Relaxed structures from a DFT study of a neutral O atom on N's site in clean GaN(0001)-2×2 with Ga adatoms

They can include metastable forms and reference structures, such as a clean host or a free molecule. Learned potentials proposed many of the starting structures, and made any amorphous part.

A slab (B3F9Ga63H9N59O), relaxed in r2SCAN+rVV10 with the first 45 atoms held:
144
Lattice="11.0051 0 0 -5.5026 9.5307 0 0 0 27.5" pbc="T T F"
F 0.544 0.077 6
F 2.546 1.078 6
F 7.915 2.021 6
F 6.047 3.254 6
F 8.049 4.255 6
F 2.412 5.198 6
F 0.545 6.431 6
F 2.546 7.432 6
F -3.091 8.375 6
B 1.834 0 6.457
B 7.337 3.177 6.457
B 1.834 6.354 6.457
H 7.337 0 6.987
H -0.917 1.588 6.987
H 4.586 1.588 6.987
H 1.834 3.177 6.987
H -0.917 4.765 6.987
H 4.585 4.765 6.987
H -3.668 6.354 6.987
H -0.917 7.942 6.987
H 4.585 7.942 6.987
N 1.834 0 7.997
N 7.337 0 7.997
N -0.917 1.588 7.997
N 4.586 1.588 7.997
N 1.834 3.177 7.997
N 7.337 3.177 7.997
N -0.917 4.765 7.997
N 4.585 4.765 7.997
N -3.668 6.354 7.997
N 1.834 6.354 7.997
N -0.917 7.942 7.997
N 4.585 7.942 7.997
Ga 3.668 0 8.635
Ga 9.171 0 8.635
Ga 0.917 1.588 8.635
Ga 6.42 1.588 8.635
Ga -1.834 3.177 8.635
Ga 3.668 3.177 8.635
Ga 0.917 4.765 8.635
Ga 6.42 4.765 8.635
Ga -1.834 6.354 8.635
Ga 3.668 6.354 8.635
Ga -4.585 7.942 8.635
Ga 0.917 7.942 8.635
N 3.675 0 10.58
N 9.171 0.001 10.571
N 0.913 1.594 10.575
N 6.417 1.583 10.58
N -1.828 3.177 10.579
N 3.668 3.178 10.572
N 0.914 4.76 10.579
N 6.416 4.771 10.575
N -1.835 6.354 10.571
N 3.674 6.354 10.579
N 0.914 7.948 10.575
N 6.417 7.936 10.579
Ga 1.832 0.002 11.213
Ga -0.914 1.59 11.231
Ga 4.586 1.587 11.229
Ga 1.83 3.175 11.229
Ga 7.336 3.18 11.213
Ga -0.916 4.764 11.229
Ga 4.589 4.768 11.229
Ga 1.833 6.356 11.214
Ga 7.334 6.352 11.23
Ga -0.913 7.943 11.229
Ga 4.586 7.941 11.229
Ga 1.832 9.528 11.229
N 1.83 0.005 13.162
N -0.912 1.587 13.172
N 4.585 1.59 13.173
N 1.831 3.172 13.171
N 7.335 3.183 13.162
N -0.918 4.767 13.17
N 4.591 4.766 13.171
N 7.335 6.349 13.171
N 1.831 6.359 13.163
N -0.912 7.94 13.171
N 4.585 7.944 13.17
N 1.833 9.525 13.171
Ga 9.17 0.002 13.813
Ga 0.918 1.587 13.837
Ga 6.428 1.59 13.801
Ga 3.664 3.184 13.806
Ga 9.169 3.175 13.808
Ga 0.92 4.768 13.809
Ga 6.421 4.764 13.837
Ga -1.836 6.355 13.813
Ga 3.665 6.353 13.808
Ga -4.583 7.943 13.808
Ga 0.918 7.941 13.837
Ga -1.84 9.524 13.8
N 9.167 0.005 15.748
N 6.427 1.589 15.744
N 3.665 3.184 15.747
N 9.167 3.172 15.745
N 0.924 4.765 15.745
N 3.665 6.348 15.745
N -1.837 6.36 15.748
N -4.579 7.943 15.745
N -1.839 9.524 15.744
N 0.919 1.589 15.805
N 6.419 4.764 15.805
N 0.917 7.944 15.805
Ga 4.586 1.588 16.319
Ga 7.353 0.025 16.42
Ga 10.058 1.589 16.416
Ga 1.847 3.204 16.42
Ga 7.353 3.152 16.42
Ga -0.917 4.765 16.394
Ga 4.556 4.768 16.42
Ga 1.849 6.328 16.416
Ga -3.654 6.38 16.416
Ga -0.947 7.941 16.42
Ga 4.586 7.942 16.394
Ga -3.655 9.504 16.42
O 4.585 1.587 18.183
N -0.918 4.766 18.266
N 4.587 7.941 18.267
N 7.338 0.035 18.391
N 10.06 1.589 18.387
N 7.337 3.142 18.391
N 1.863 3.195 18.391
N 4.555 4.749 18.391
N 1.848 6.329 18.387
N -3.654 6.379 18.386
N -0.948 7.959 18.391
N -3.639 9.512 18.391
Ga 0.917 1.588 18.701
Ga 6.42 4.765 18.701
Ga 0.917 7.942 18.702
Ga -1.821 3.199 19.145
Ga 0.89 4.765 19.145
Ga -1.822 6.331 19.144
Ga 3.681 6.376 19.145
Ga 6.393 7.942 19.145
Ga 3.682 9.507 19.144
Ga 6.42 1.588 19.229
Ga 3.668 3.177 19.228
Ga -1.836 9.528 19.229
Ga -0.918 4.766 20.81
Ga 4.586 7.943 20.81
Ga 4.585 1.588 20.931

A slab (B3F9Ga63H9N59O, net moment 1 μB), relaxed in r2SCAN+rVV10 with the first 45 atoms held:
144
Lattice="11.0051 0 0 -5.5026 9.5307 0 0 0 27.5" pbc="T T F"
F 0.544 0.077 6
F 2.546 1.078 6
F 7.915 2.021 6
F 6.047 3.254 6
F 8.049 4.255 6
F 2.412 5.198 6
F 0.545 6.431 6
F 2.546 7.432 6
F -3.091 8.375 6
B 1.834 0 6.457
B 7.337 3.177 6.457
B 1.834 6.354 6.457
H 7.337 0 6.987
H -0.917 1.588 6.987
H 4.586 1.588 6.987
H 1.834 3.177 6.987
H -0.917 4.765 6.987
H 4.585 4.765 6.987
H -3.668 6.354 6.987
H -0.917 7.942 6.987
H 4.585 7.942 6.987
N 1.834 0 7.997
N 7.337 0 7.997
N -0.917 1.588 7.997
N 4.586 1.588 7.997
N 1.834 3.177 7.997
N 7.337 3.177 7.997
N -0.917 4.765 7.997
N 4.585 4.765 7.997
N -3.668 6.354 7.997
N 1.834 6.354 7.997
N -0.917 7.942 7.997
N 4.585 7.942 7.997
Ga 3.668 0 8.635
Ga 9.171 0 8.635
Ga 0.917 1.588 8.635
Ga 6.42 1.588 8.635
Ga -1.834 3.177 8.635
Ga 3.668 3.177 8.635
Ga 0.917 4.765 8.635
Ga 6.42 4.765 8.635
Ga -1.834 6.354 8.635
Ga 3.668 6.354 8.635
Ga -4.585 7.942 8.635
Ga 0.917 7.942 8.635
N 3.674 -0.001 10.579
N 9.171 0.001 10.571
N 0.913 1.594 10.575
N 6.418 1.583 10.579
N -1.827 3.177 10.579
N 3.668 3.178 10.571
N 0.914 4.76 10.579
N 6.416 4.772 10.575
N -1.835 6.354 10.571
N 3.674 6.354 10.579
N 0.914 7.947 10.575
N 6.417 7.936 10.579
Ga 1.831 0.002 11.212
Ga -0.914 1.59 11.231
Ga 4.586 1.587 11.228
Ga 1.83 3.175 11.229
Ga 7.336 3.181 11.212
Ga -0.916 4.764 11.23
Ga 4.59 4.768 11.229
Ga 1.833 6.356 11.215
Ga 7.334 6.351 11.231
Ga -0.913 7.942 11.229
Ga 4.586 7.941 11.231
Ga 1.832 9.527 11.229
N 1.828 0.005 13.16
N -0.912 1.588 13.172
N 4.585 1.59 13.171
N 1.83 3.172 13.169
N 7.335 3.185 13.16
N -0.918 4.767 13.17
N 4.592 4.767 13.169
N 7.335 6.349 13.172
N 1.831 6.359 13.164
N -0.911 7.939 13.169
N 4.585 7.944 13.17
N 1.834 9.523 13.169
Ga 9.17 0.002 13.814
Ga 0.918 1.587 13.839
Ga 6.431 1.59 13.796
Ga 3.663 3.186 13.801
Ga 9.168 3.175 13.81
Ga 0.92 4.767 13.81
Ga 6.42 4.764 13.839
Ga -1.836 6.356 13.815
Ga 3.665 6.352 13.81
Ga -4.582 7.944 13.81
Ga 0.918 7.941 13.839
Ga -1.841 9.522 13.796
N 9.166 0.006 15.748
N 6.431 1.589 15.734
N 3.662 3.187 15.737
N 9.166 3.171 15.745
N 0.925 4.765 15.745
N 3.665 6.347 15.745
N -1.837 6.361 15.748
N -4.578 7.944 15.745
N -1.84 9.521 15.735
N 0.92 1.588 15.806
N 6.418 4.763 15.806
N 0.916 7.944 15.806
Ga 4.586 1.588 16.295
Ga 7.351 0.028 16.424
Ga 10.059 1.589 16.417
Ga 7.351 3.149 16.424
Ga 1.85 3.204 16.424
Ga -0.917 4.765 16.391
Ga 4.554 4.765 16.424
Ga 1.849 6.329 16.417
Ga -3.655 6.379 16.417
Ga -0.948 7.944 16.424
Ga 4.586 7.942 16.391
Ga -3.652 9.504 16.424
O 4.586 1.588 18.141
N -0.917 4.765 18.261
N 4.586 7.942 18.261
N 7.332 0.04 18.392
N 10.06 1.589 18.387
N 7.332 3.138 18.392
N 1.87 3.193 18.392
N 4.554 4.742 18.392
N 1.848 6.33 18.387
N -3.654 6.378 18.387
N -0.949 7.966 18.392
N -3.632 9.515 18.392
Ga 0.92 1.589 18.703
Ga 6.418 4.763 18.703
Ga 0.916 7.945 18.703
Ga -1.828 3.199 19.139
Ga 0.895 4.76 19.138
Ga -1.818 6.338 19.137
Ga 3.685 6.371 19.139
Ga 6.397 7.948 19.138
Ga 3.675 9.509 19.138
Ga 3.689 0.035 19.244
Ga 6.378 1.589 19.241
Ga 3.689 3.142 19.241
Ga -0.917 4.766 20.79
Ga 4.586 7.943 20.79
Ga 4.586 1.59 21.004

A slab (B3F9Ga63H9N59O, net moment 1 μB), relaxed in r2SCAN+rVV10 with the first 45 atoms held:
144
Lattice="11.0051 0 0 -5.5026 9.5307 0 0 0 27.5" pbc="T T F"
F 0.544 0.077 6
F 2.546 1.078 6
F 7.915 2.021 6
F 6.047 3.254 6
F 8.049 4.255 6
F 2.412 5.198 6
F 0.545 6.431 6
F 2.546 7.432 6
F -3.091 8.375 6
B 1.834 0 6.457
B 7.337 3.177 6.457
B 1.834 6.354 6.457
H 7.337 0 6.987
H -0.917 1.588 6.987
H 4.586 1.588 6.987
H 1.834 3.177 6.987
H -0.917 4.765 6.987
H 4.585 4.765 6.987
H -3.668 6.354 6.987
H -0.917 7.942 6.987
H 4.585 7.942 6.987
N 1.834 0 7.997
N 7.337 0 7.997
N -0.917 1.588 7.997
N 4.586 1.588 7.997
N 1.834 3.177 7.997
N 7.337 3.177 7.997
N -0.917 4.765 7.997
N 4.585 4.765 7.997
N -3.668 6.354 7.997
N 1.834 6.354 7.997
N -0.917 7.942 7.997
N 4.585 7.942 7.997
Ga 3.668 0 8.635
Ga 9.171 0 8.635
Ga 0.917 1.588 8.635
Ga 6.42 1.588 8.635
Ga -1.834 3.177 8.635
Ga 3.668 3.177 8.635
Ga 0.917 4.765 8.635
Ga 6.42 4.765 8.635
Ga -1.834 6.354 8.635
Ga 3.668 6.354 8.635
Ga -4.585 7.942 8.635
Ga 0.917 7.942 8.635
N 3.675 -0.001 10.578
N 9.17 0 10.57
N 0.914 1.594 10.574
N 6.418 1.583 10.58
N -1.829 3.177 10.578
N 3.669 3.178 10.571
N 0.914 4.76 10.579
N 6.416 4.771 10.576
N -1.835 6.355 10.571
N 3.674 6.353 10.58
N 0.914 7.948 10.576
N 6.417 7.936 10.578
Ga 1.833 0.001 11.211
Ga -0.915 1.589 11.227
Ga 4.586 1.587 11.229
Ga 1.832 3.175 11.228
Ga 7.336 3.18 11.215
Ga -0.917 4.764 11.229
Ga 4.589 4.767 11.23
Ga 1.833 6.357 11.214
Ga 7.333 6.352 11.231
Ga -0.914 7.944 11.231
Ga 4.587 7.942 11.23
Ga 1.832 9.528 11.231
N 1.831 0.004 13.156
N -0.913 1.587 13.165
N 4.584 1.588 13.169
N 1.833 3.173 13.168
N 7.335 3.183 13.164
N -0.919 4.766 13.169
N 4.591 4.764 13.172
N 7.334 6.35 13.172
N 1.831 6.36 13.163
N -0.912 7.942 13.173
N 4.585 7.944 13.169
N 1.834 9.526 13.172
Ga 9.172 0.004 13.816
Ga 0.916 1.583 13.824
Ga 6.423 1.59 13.806
Ga 3.668 3.178 13.808
Ga 9.17 3.17 13.81
Ga 0.919 4.767 13.803
Ga 6.422 4.765 13.837
Ga -1.836 6.356 13.81
Ga 3.666 6.353 13.806
Ga -4.582 7.947 13.812
Ga 0.918 7.942 13.837
Ga -1.843 9.528 13.81
N 9.175 0.01 15.749
N 6.425 1.59 15.743
N 3.661 3.179 15.748
N 9.174 3.164 15.745
N 0.923 4.761 15.745
N 3.664 6.347 15.742
N -1.836 6.359 15.746
N -4.579 7.951 15.746
N -1.848 9.527 15.745
N 0.918 1.589 15.779
N 6.419 4.767 15.806
N 0.919 7.943 15.806
Ga 1.831 -0.001 16.445
Ga 7.359 0.03 16.411
Ga -0.916 1.586 16.445
Ga 4.584 1.583 16.382
Ga 1.835 3.179 16.364
Ga 7.357 3.15 16.407
Ga -0.921 4.761 16.382
Ga 4.552 4.765 16.411
Ga 1.85 6.324 16.412
Ga -3.654 6.389 16.411
Ga -0.95 7.947 16.406
Ga 4.586 7.943 16.388
N 4.571 1.593 18.256
O 1.859 3.221 18.297
N -0.905 4.755 18.256
N 4.582 7.935 18.259
N 7.344 0.031 18.388
N 10.083 1.585 18.379
N 7.35 3.156 18.382
N 4.548 4.76 18.383
N 1.848 6.319 18.383
N -3.645 6.376 18.388
N -0.942 7.943 18.382
N -3.669 9.524 18.38
Ga 6.418 4.77 18.692
Ga 0.922 7.943 18.692
Ga 3.647 0.022 19.09
Ga 6.383 1.601 19.128
Ga -1.805 3.17 19.091
Ga -1.805 6.329 19.127
Ga 6.399 7.953 19.123
Ga 3.689 9.518 19.122
Ga 0.888 1.539 19.177
Ga 3.707 3.159 19.175
Ga 0.883 4.79 19.176
Ga 3.683 6.379 19.152
Ga 4.562 1.517 20.797
Ga -0.967 4.71 20.797
Ga 4.598 7.966 20.788

A slab (B3F9Ga63H9N59O), relaxed in r2SCAN+rVV10 with the first 45 atoms held:
144
Lattice="11.0051 0 0 -5.5026 9.5307 0 0 0 27.5" pbc="T T F"
F 0.544 0.077 6
F 2.546 1.078 6
F 7.915 2.021 6
F 6.047 3.254 6
F 8.049 4.255 6
F 2.412 5.198 6
F 0.545 6.431 6
F 2.546 7.432 6
F -3.091 8.375 6
B 1.834 0 6.457
B 7.337 3.177 6.457
B 1.834 6.354 6.457
H 7.337 0 6.987
H -0.917 1.588 6.987
H 4.586 1.588 6.987
H 1.834 3.177 6.987
H -0.917 4.765 6.987
H 4.585 4.765 6.987
H -3.668 6.354 6.987
H -0.917 7.942 6.987
H 4.585 7.942 6.987
N 1.834 0 7.997
N 7.337 0 7.997
N -0.917 1.588 7.997
N 4.586 1.588 7.997
N 1.834 3.177 7.997
N 7.337 3.177 7.997
N -0.917 4.765 7.997
N 4.585 4.765 7.997
N -3.668 6.354 7.997
N 1.834 6.354 7.997
N -0.917 7.942 7.997
N 4.585 7.942 7.997
Ga 3.668 0 8.635
Ga 9.171 0 8.635
Ga 0.917 1.588 8.635
Ga 6.42 1.588 8.635
Ga -1.834 3.177 8.635
Ga 3.668 3.177 8.635
Ga 0.917 4.765 8.635
Ga 6.42 4.765 8.635
Ga -1.834 6.354 8.635
Ga 3.668 6.354 8.635
Ga -4.585 7.942 8.635
Ga 0.917 7.942 8.635
N 3.675 -0.001 10.579
N 9.17 0 10.571
N 0.914 1.594 10.577
N 6.418 1.583 10.579
N -1.829 3.177 10.579
N 3.668 3.178 10.572
N 0.915 4.76 10.58
N 6.416 4.771 10.576
N -1.835 6.355 10.571
N 3.675 6.354 10.579
N 0.914 7.948 10.576
N 6.417 7.936 10.579
Ga 1.833 0.001 11.212
Ga -0.916 1.589 11.228
Ga 4.587 1.587 11.228
Ga 1.832 3.175 11.23
Ga 7.335 3.179 11.214
Ga -0.917 4.765 11.228
Ga 4.589 4.768 11.23
Ga 1.833 6.357 11.213
Ga 7.334 6.351 11.231
Ga -0.913 7.943 11.231
Ga 4.586 7.941 11.23
Ga 1.831 9.528 11.231
N 1.832 0.002 13.161
N -0.915 1.587 13.17
N 4.586 1.589 13.168
N 1.833 3.173 13.175
N 7.333 3.183 13.165
N -0.919 4.767 13.168
N 4.591 4.766 13.173
N 7.335 6.349 13.173
N 1.832 6.36 13.164
N -0.911 7.941 13.174
N 4.584 7.943 13.17
N 1.832 9.526 13.173
Ga 9.169 0.001 13.814
Ga 0.914 1.581 13.821
Ga 6.423 1.59 13.809
Ga 3.674 3.178 13.805
Ga 9.167 3.176 13.808
Ga 0.916 4.772 13.8
Ga 6.421 4.765 13.838
Ga -1.836 6.356 13.814
Ga 3.666 6.353 13.811
Ga -4.583 7.943 13.809
Ga 0.919 7.942 13.839
Ga -1.836 9.529 13.808
N 6.424 1.59 15.748
N 3.668 3.179 15.75
N 9.169 3.174 15.746
N 0.919 4.767 15.747
N -4.581 7.944 15.748
N -1.837 9.528 15.746
N 9.17 0.005 15.751
N 0.914 1.583 15.795
N 6.418 4.768 15.808
N 3.664 6.348 15.751
N -1.836 6.358 15.751
N 0.92 7.942 15.808
Ga 1.842 3.191 16.328
Ga 7.354 0.029 16.418
Ga 4.588 1.584 16.4
Ga 10.06 1.59 16.415
Ga 7.351 3.153 16.415
Ga -0.921 4.765 16.4
Ga 4.554 4.767 16.421
Ga 1.85 6.327 16.422
Ga -3.653 6.384 16.418
Ga -0.945 7.944 16.415
Ga 4.586 7.943 16.401
Ga -3.654 9.507 16.416
N 4.578 1.598 18.277
O 1.834 3.174 18.296
N -0.905 4.764 18.278
N 4.586 7.943 18.275
N 7.35 0.035 18.396
N 10.066 1.599 18.386
N 7.352 3.158 18.392
N 4.546 4.759 18.396
N 1.848 6.316 18.397
N -3.646 6.383 18.396
N -0.941 7.947 18.391
N -3.648 9.516 18.386
Ga 6.42 4.772 18.703
Ga 0.923 7.946 18.702
Ga 0.899 1.557 18.8
Ga 3.679 0.024 19.135
Ga 6.388 1.602 19.147
Ga -1.818 3.198 19.133
Ga -1.807 6.333 19.145
Ga 3.736 3.158 19.22
Ga 0.865 4.816 19.226
Ga 3.683 6.38 19.164
Ga 6.394 7.941 19.157
Ga 3.68 9.509 19.156
Ga 4.592 7.955 20.832
Ga 4.585 1.514 20.877
Ga -0.987 4.728 20.883

A slab (B3F9Ga63H9N59O), relaxed in r2SCAN+rVV10 with the first 45 atoms held:
144
Lattice="11.0051 0 0 -5.5026 9.5307 0 0 0 27.5" pbc="T T F"
F 0.544 0.077 6
F 2.546 1.078 6
F 7.915 2.021 6
F 6.047 3.254 6
F 8.049 4.255 6
F 2.412 5.198 6
F 0.545 6.431 6
F 2.546 7.432 6
F -3.091 8.375 6
B 1.834 0 6.457
B 7.337 3.177 6.457
B 1.834 6.354 6.457
H 7.337 0 6.987
H -0.917 1.588 6.987
H 4.586 1.588 6.987
H 1.834 3.177 6.987
H -0.917 4.765 6.987
H 4.585 4.765 6.987
H -3.668 6.354 6.987
H -0.917 7.942 6.987
H 4.585 7.942 6.987
N 1.834 0 7.997
N 7.337 0 7.997
N -0.917 1.588 7.997
N 4.586 1.588 7.997
N 1.834 3.177 7.997
N 7.337 3.177 7.997
N -0.917 4.765 7.997
N 4.585 4.765 7.997
N -3.668 6.354 7.997
N 1.834 6.354 7.997
N -0.917 7.942 7.997
N 4.585 7.942 7.997
Ga 3.668 0 8.635
Ga 9.171 0 8.635
Ga 0.917 1.588 8.635
Ga 6.42 1.588 8.635
Ga -1.834 3.177 8.635
Ga 3.668 3.177 8.635
Ga 0.917 4.765 8.635
Ga 6.42 4.765 8.635
Ga -1.834 6.354 8.635
Ga 3.668 6.354 8.635
Ga -4.585 7.942 8.635
Ga 0.917 7.942 8.635
N 3.675 -0.001 10.58
N 9.17 0 10.571
N 0.914 1.594 10.581
N 6.417 1.583 10.578
N -1.828 3.177 10.58
N 3.668 3.178 10.571
N 0.915 4.76 10.579
N 6.416 4.771 10.575
N -1.834 6.354 10.57
N 3.675 6.354 10.578
N 0.914 7.948 10.575
N 6.417 7.936 10.579
Ga 4.588 1.587 11.231
Ga 10.085 1.59 11.225
Ga 1.835 3.18 11.225
Ga 7.334 3.179 11.216
Ga -0.917 4.766 11.23
Ga 4.589 4.768 11.232
Ga 1.834 6.357 11.216
Ga 7.335 6.35 11.232
Ga -0.913 7.942 11.232
Ga 4.586 7.94 11.231
Ga -3.667 9.528 11.209
Ga 1.83 9.528 11.232
N 1.832 0.003 13.171
N -0.914 1.588 13.18
N 4.586 1.59 13.171
N 1.834 3.174 13.179
N 7.335 3.181 13.163
N -0.918 4.768 13.17
N 4.589 4.763 13.172
N 1.831 6.357 13.164
N 7.335 6.351 13.172
N -0.913 7.942 13.172
N 4.584 7.942 13.17
N 1.834 9.527 13.172
Ga 0.918 1.587 13.755
Ga 6.425 1.59 13.816
Ga 3.675 3.178 13.818
Ga 9.164 3.182 13.812
Ga 0.916 4.773 13.813
Ga 6.421 4.764 13.839
Ga -1.836 6.358 13.821
Ga 3.664 6.35 13.816
Ga 0.918 7.941 13.839
Ga 6.419 7.937 13.813
Ga -1.83 9.529 13.813
Ga 3.664 9.525 13.817
N 3.66 0.003 15.748
N -1.827 3.172 15.747
N 0.918 4.756 15.749
N 3.664 6.348 15.75
N -4.585 7.952 15.749
N 9.178 0.005 15.751
O 0.916 1.589 15.772
N 6.427 1.589 15.75
N 3.66 3.173 15.752
N 6.42 4.766 15.8
N -1.838 6.36 15.753
N 0.918 7.943 15.8
Ga 7.345 0.022 16.434
Ga 4.592 1.588 16.421
Ga 7.345 3.155 16.434
Ga -0.921 4.771 16.421
Ga 4.563 4.77 16.433
Ga 1.849 6.336 16.433
Ga -3.654 6.372 16.433
Ga -0.939 7.939 16.433
Ga 4.582 7.936 16.421
Ga 9.989 1.589 16.459
Ga 1.884 3.264 16.461
Ga -3.618 9.444 16.461
N 4.587 1.588 18.286
N -0.918 4.766 18.286
N 4.585 7.94 18.285
N 7.354 0.025 18.398
N 10.07 1.588 18.391
N 1.844 3.194 18.392
N 7.354 3.152 18.399
N 4.556 4.763 18.398
N 1.847 6.327 18.398
N -3.656 6.381 18.398
N -0.946 7.944 18.398
N -3.659 9.514 18.392
Ga 6.42 4.764 18.733
Ga 0.917 7.942 18.735
Ga 0.918 1.588 18.75
Ga 3.688 0.023 19.179
Ga 6.394 1.588 19.169
Ga -1.823 3.204 19.179
Ga 3.688 3.153 19.178
Ga 0.886 4.77 19.179
Ga -1.822 6.331 19.168
Ga 3.68 6.374 19.17
Ga 6.388 7.937 19.178
Ga 3.68 9.501 19.177
Ga 4.59 1.59 20.86
Ga -0.919 4.769 20.86
Ga 4.584 7.942 20.861

A slab (B3F9Ga63H9N59O), relaxed in r2SCAN+rVV10 with the first 45 atoms held:
144
Lattice="11.0051 0 0 -5.5026 9.5307 0 0 0 27.5" pbc="T T F"
F 0.544 0.077 6
F 2.546 1.078 6
F 7.915 2.021 6
F 6.047 3.254 6
F 8.049 4.255 6
F 2.412 5.198 6
F 0.545 6.431 6
F 2.546 7.432 6
F -3.091 8.375 6
B 1.834 0 6.457
B 7.337 3.177 6.457
B 1.834 6.354 6.457
H 7.337 0 6.987
H -0.917 1.588 6.987
H 4.586 1.588 6.987
H 1.834 3.177 6.987
H -0.917 4.765 6.987
H 4.585 4.765 6.987
H -3.668 6.354 6.987
H -0.917 7.942 6.987
H 4.585 7.942 6.987
N 1.834 0 7.997
N 7.337 0 7.997
N -0.917 1.588 7.997
N 4.586 1.588 7.997
N 1.834 3.177 7.997
N 7.337 3.177 7.997
N -0.917 4.765 7.997
N 4.585 4.765 7.997
N -3.668 6.354 7.997
N 1.834 6.354 7.997
N -0.917 7.942 7.997
N 4.585 7.942 7.997
Ga 3.668 0 8.635
Ga 9.171 0 8.635
Ga 0.917 1.588 8.635
Ga 6.42 1.588 8.635
Ga -1.834 3.177 8.635
Ga 3.668 3.177 8.635
Ga 0.917 4.765 8.635
Ga 6.42 4.765 8.635
Ga -1.834 6.354 8.635
Ga 3.668 6.354 8.635
Ga -4.585 7.942 8.635
Ga 0.917 7.942 8.635
N 9.172 0.002 10.57
N 0.915 1.596 10.588
N 6.416 1.583 10.578
N -1.829 3.176 10.578
N 3.667 3.177 10.582
N 0.915 4.759 10.591
N 6.415 4.771 10.575
N -1.833 6.353 10.57
N 3.675 6.355 10.578
N 0.914 7.947 10.575
N 6.418 7.938 10.578
N -1.827 9.529 10.578
Ga 4.591 1.579 11.232
Ga 10.082 1.59 11.234
Ga 1.833 3.176 11.167
Ga 7.333 3.179 11.22
Ga -0.926 4.764 11.232
Ga 4.593 4.775 11.234
Ga 1.838 6.364 11.217
Ga 7.334 6.352 11.233
Ga -0.913 7.941 11.237
Ga 4.588 7.944 11.235
Ga -3.665 9.525 11.218
Ga 1.832 9.529 11.233
N 1.836 0.015 13.163
N -0.906 1.596 13.172
N 4.574 1.589 13.169
O 1.834 3.173 13.161
N 7.332 3.182 13.164
N -0.913 4.757 13.169
N 4.58 4.764 13.171
N 7.335 6.349 13.17
N 1.837 6.35 13.162
N -0.912 7.94 13.173
N 4.586 7.945 13.171
N 1.833 9.526 13.17
Ga 6.429 1.587 13.827
Ga 9.16 3.174 13.834
Ga 0.882 4.832 13.85
Ga -1.841 6.36 13.832
Ga 3.669 6.359 13.833
Ga -4.583 7.937 13.828
Ga -1.834 9.521 13.834
Ga 3.662 9.529 13.832
Ga 0.88 1.521 13.882
Ga 3.742 3.179 13.854
Ga 6.427 4.766 13.856
Ga 0.917 7.948 13.856
N 0.926 4.757 15.75
N 9.168 0.006 15.757
N 0.919 1.593 15.804
N 6.422 1.587 15.753
N 3.656 3.18 15.753
N 9.164 3.17 15.757
N 6.416 4.764 15.808
N 3.665 6.349 15.756
N -1.837 6.355 15.756
N -4.579 7.944 15.754
N 0.918 7.938 15.808
N -1.838 9.522 15.757
Ga 7.35 0.024 16.444
Ga 4.586 1.579 16.426
Ga 7.346 3.151 16.445
Ga -0.926 4.761 16.426
Ga 4.557 4.771 16.448
Ga 1.852 6.332 16.448
Ga -3.656 6.378 16.444
Ga -0.945 7.938 16.445
Ga 4.586 7.944 16.424
Ga 10.052 1.59 16.45
Ga 1.846 3.199 16.452
Ga -3.65 9.5 16.451
N 4.583 1.589 18.287
N -0.916 4.763 18.287
N 4.584 7.94 18.288
N 7.349 0.024 18.404
N 10.06 1.587 18.408
N 1.847 3.199 18.404
N 7.35 3.151 18.406
N 4.555 4.763 18.405
N 1.847 6.326 18.405
N -3.655 6.377 18.404
N -0.947 7.941 18.406
N -3.656 9.506 18.408
Ga 6.419 4.763 18.743
Ga 0.916 7.941 18.743
Ga 0.915 1.586 18.751
Ga 3.681 0.021 19.177
Ga 6.391 1.587 19.175
Ga -1.822 3.199 19.177
Ga 3.681 3.152 19.178
Ga 0.889 4.764 19.179
Ga -1.821 6.329 19.174
Ga 3.681 6.375 19.177
Ga 6.39 7.939 19.176
Ga 3.68 9.504 19.175
Ga 4.585 1.587 20.852
Ga -0.919 4.765 20.852
Ga 4.585 7.942 20.854
